Relaxed crystal structures

ZrCuSn (P63/mmc), relaxed in r2SCAN:
{"group": "P6_3/mmc", "cell": {"a": 4.45, "c": 6.513}, "sites": [["Zr", "2a", 0, 0, 0], ["Cu", "2c", "1/3", "2/3", 0.25], ["Sn", "2d", "1/3", "2/3", 0.75]]}

ZrZnPb (P63/mmc), relaxed in r2SCAN:
{"group": "P6_3/mmc", "cell": {"a": 4.811, "c": 6.233}, "sites": [["Zr", "2a", 0, 0, 0], ["Pb", "2c", "1/3", "2/3", 0.25], ["Zn", "2d", "1/3", "2/3", 0.75]]}

ZrZnTl (P63/mmc), relaxed in r2SCAN:
{"group": "P6_3/mmc", "cell": {"a": 4.59, "c": 6.536}, "sites": [["Zr", "2a", 0, 0, 0], ["Tl", "2c", "1/3", "2/3", 0.25], ["Zn", "2d", "1/3", "2/3", 0.75]]}

ZrZnIn (P63/mmc), relaxed in r2SCAN:
{"group": "P6_3/mmc", "cell": {"a": 4.547, "c": 6.517}, "sites": [["Zr", "2a", 0, 0, 0], ["In", "2c", "1/3", "2/3", 0.25], ["Zn", "2d", "1/3", "2/3", 0.75]]}

ZrAuZn (P63/mmc), relaxed in r2SCAN:
{"group": "P6_3/mmc", "cell": {"a": 4.566, "c": 5.824}, "sites": [["Zr", "2a", 0, 0, 0], ["Au", "2c", "1/3", "2/3", 0.25], ["Zn", "2d", "1/3", "2/3", 0.75]]}
